Relaxed crystal structures

Fe5Ir (Cmmm), relaxed in r2SCAN:
{"group": "Cmmm", "cell": {"a": 2.899, "b": 12.364, "c": 4.149}, "sites": [["Fe", "2a", 0, 0, 0], ["Fe", "4i", 0, 0.3317, 0], ["Fe", "4j", 0, 0.1701, 0.5], ["Ir", "2c", 0.5, 0, 0.5]]}

Fe2Al (C2/m), relaxed in r2SCAN:
{"group": "C2/m", "cell": {"a": 4.498, "b": 13.041, "c": 4.319, "beta": 117.31}, "sites": [["Fe", "4i", 0.3521, 0, 0.1748], ["Fe", "8j", 0.1565, 0.3322, 0.3331], ["Al", "4g", 0, 0.1619, 0], ["Al", "2c", 0, 0, 0.5]]}
